Relaxed structures from a DFT study of gaseous Zr(CF3)Cl3; name: trichloro(trifluoromethyl)zirconium

They can include metastable forms and fragments. An ion may have rearranged or come apart. Learned potentials proposed many of the starting structures.

The neutral form of Zr(CF3)Cl3 (1 C, 3 Cl, 3 F and 1 Zr atoms, singlet), relaxed in ωB97X-D3(BJ):
8
pbc="F F F"
Zr 0.716 -0.35 -0.753
F -1.778 -0.509 0.998
C -0.77 0.38 0.811
F -0.188 0.572 2.022
F -1.345 1.559 0.462
Cl 2.333 1.29 -0.896
Cl 1.537 -2.35 0.052
Cl -0.504 -0.592 -2.696

The cation of Zr(CF3)Cl3 (1 C, 3 Cl, 3 F and 1 Zr atoms, charge +1, doublet), relaxed in ωB97X-D3(BJ):
8
pbc="F F F"
Zr 0.7 -0.285 -1.277
F -1.824 -0.404 2.158
C -0.794 0.28 1.843
F -0.819 1.518 2.153
F -0.648 0.198 0.376
Cl 2.546 0.984 -0.941
Cl 1.166 -2.493 -1.077
Cl -0.326 0.204 -3.234

The anion of Zr(CF3)Cl3 (1 C, 3 Cl, 3 F and 1 Zr atoms, charge -1, doublet), relaxed in ωB97X-D3(BJ):
8
pbc="F F F"
Zr 0.734 -0.46 -0.757
F -1.851 -0.298 1.033
C -0.757 0.496 0.758
F -0.2 0.742 1.995
F -1.309 1.709 0.395
Cl 2.418 1.258 -0.605
Cl 1.846 -2.565 -0.321
Cl -0.88 -0.882 -2.496
